Relaxed structures from a DFT study of W (Im-3m); under a constant hydrostatic pressure of 8 GPa, in tension along [100]

They can include metastable forms, forms that only their symmetry keeps from distorting, and reference structures, such as a clean host or a free molecule. Many lattices were held, and may come from another functional.

The crystal (W), relaxed in r2SCAN with its tensile strain held at 1% and its other strains free, under a hydrostatic pressure of 8 GPa:
{"group": "I4/mmm", "cell": {"a": 3.134, "c": 3.174}, "sites": [["W", "2a", 0, 0, 0]]}

The crystal (W), relaxed in r2SCAN with its tensile strain held at 2.5% and its other strains free, under a hydrostatic pressure of 8 GPa:
{"group": "I4/mmm", "cell": {"a": 3.121, "c": 3.221}, "sites": [["W", "2a", 0, 0, 0]]}

The crystal (W), relaxed in r2SCAN with its tensile strain held at 5% and its other strains free, under a hydrostatic pressure of 8 GPa:
{"group": "I4/mmm", "cell": {"a": 3.099, "c": 3.299}, "sites": [["W", "2a", 0, 0, 0]]}

The crystal (W), relaxed in r2SCAN with its tensile strain held at 7.5% and its other strains free, under a hydrostatic pressure of 8 GPa:
{"group": "I4/mmm", "cell": {"a": 3.078, "c": 3.378}, "sites": [["W", "2a", 0, 0, 0]]}

The crystal (W), relaxed in r2SCAN with its tensile strain held at 10% and its other strains free, under a hydrostatic pressure of 8 GPa:
{"group": "I4/mmm", "cell": {"a": 3.054, "c": 3.456}, "sites": [["W", "2a", 0, 0, 0]]}

The crystal (W), relaxed in r2SCAN with its tensile strain held at 12.5% and its other strains free, under a hydrostatic pressure of 8 GPa:
{"group": "I4/mmm", "cell": {"a": 3.027, "c": 3.535}, "sites": [["W", "2a", 0, 0, 0]]}

The crystal (W), relaxed in r2SCAN with its tensile strain held at 17.5% and its other strains free, under a hydrostatic pressure of 8 GPa:
{"group": "I4/mmm", "cell": {"a": 2.972, "c": 3.692}, "sites": [["W", "2a", 0, 0, 0]]}

The crystal (W), relaxed in r2SCAN with its tensile strain held at 15% and its other strains free, under a hydrostatic pressure of 8 GPa:
{"group": "I4/mmm", "cell": {"a": 3.001, "c": 3.614}, "sites": [["W", "2a", 0, 0, 0]]}

The crystal (W), relaxed in PBEsol with its tensile strain held at 1% and its other strains free, under a hydrostatic pressure of 8 GPa:
{"group": "I4/mmm", "cell": {"a": 3.12, "c": 3.16}, "sites": [["W", "2a", 0, 0, 0]]}

The crystal (W), relaxed in PBEsol with its tensile strain held at 2.5% and its other strains free, under a hydrostatic pressure of 8 GPa:
{"group": "I4/mmm", "cell": {"a": 3.107, "c": 3.207}, "sites": [["W", "2a", 0, 0, 0]]}

The crystal (W), relaxed in PBEsol with its tensile strain held at 5% and its other strains free, under a hydrostatic pressure of 8 GPa:
{"group": "I4/mmm", "cell": {"a": 3.085, "c": 3.285}, "sites": [["W", "2a", 0, 0, 0]]}

The crystal (W), relaxed in PBEsol with its tensile strain held at 7.5% and its other strains free, under a hydrostatic pressure of 8 GPa:
{"group": "I4/mmm", "cell": {"a": 3.063, "c": 3.364}, "sites": [["W", "2a", 0, 0, 0]]}

The crystal (W), relaxed in PBEsol with its tensile strain held at 10% and its other strains free, under a hydrostatic pressure of 8 GPa:
{"group": "I4/mmm", "cell": {"a": 3.039, "c": 3.442}, "sites": [["W", "2a", 0, 0, 0]]}

The crystal (W), relaxed in PBEsol with its tensile strain held at 15% and its other strains free, under a hydrostatic pressure of 8 GPa:
{"group": "I4/mmm", "cell": {"a": 2.982, "c": 3.598}, "sites": [["W", "2a", 0, 0, 0]]}

The crystal (W), relaxed in PBEsol with its tensile strain held at 17.5% and its other strains free, under a hydrostatic pressure of 8 GPa:
{"group": "I4/mmm", "cell": {"a": 2.953, "c": 3.676}, "sites": [["W", "2a", 0, 0, 0]]}

The crystal (W), relaxed in PBEsol with its tensile strain held at 12.5% and its other strains free, under a hydrostatic pressure of 8 GPa:
{"group": "I4/mmm", "cell": {"a": 3.012, "c": 3.52}, "sites": [["W", "2a", 0, 0, 0]]}

The crystal (W), relaxed in RPBE with its tensile strain held at 1% and its other strains free, under a hydrostatic pressure of 8 GPa:
{"group": "I4/mmm", "cell": {"a": 3.16, "c": 3.2}, "sites": [["W", "2a", 0, 0, 0]]}

The crystal (W), relaxed in RPBE with its tensile strain held at 2.5% and its other strains free, under a hydrostatic pressure of 8 GPa:
{"group": "I4/mmm", "cell": {"a": 3.146, "c": 3.248}, "sites": [["W", "2a", 0, 0, 0]]}

The crystal (W), relaxed in RPBE with its tensile strain held at 5% and its other strains free, under a hydrostatic pressure of 8 GPa:
{"group": "I4/mmm", "cell": {"a": 3.124, "c": 3.327}, "sites": [["W", "2a", 0, 0, 0]]}

The crystal (W), relaxed in RPBE with its tensile strain held at 7.5% and its other strains free, under a hydrostatic pressure of 8 GPa:
{"group": "I4/mmm", "cell": {"a": 3.102, "c": 3.406}, "sites": [["W", "2a", 0, 0, 0]]}

The crystal (W), relaxed in RPBE with its tensile strain held at 10% and its other strains free, under a hydrostatic pressure of 8 GPa:
{"group": "I4/mmm", "cell": {"a": 3.077, "c": 3.485}, "sites": [["W", "2a", 0, 0, 0]]}

The crystal (W), relaxed in RPBE with its tensile strain held at 12.5% and its other strains free, under a hydrostatic pressure of 8 GPa:
{"group": "I4/mmm", "cell": {"a": 3.05, "c": 3.564}, "sites": [["W", "2a", 0, 0, 0]]}

The crystal (W), relaxed in RPBE with its tensile strain held at 17.5% and its other strains free, under a hydrostatic pressure of 8 GPa:
{"group": "I4/mmm", "cell": {"a": 2.991, "c": 3.723}, "sites": [["W", "2a", 0, 0, 0]]}

The crystal (W), relaxed in RPBE with its tensile strain held at 16.25% and its other strains free, under a hydrostatic pressure of 8 GPa:
{"group": "I4/mmm", "cell": {"a": 3.007, "c": 3.683}, "sites": [["W", "2a", 0, 0, 0]]}

The crystal (W), relaxed in RPBE with its tensile strain held at 15% and its other strains free, under a hydrostatic pressure of 8 GPa:
{"group": "I4/mmm", "cell": {"a": 3.022, "c": 3.644}, "sites": [["W", "2a", 0, 0, 0]]}
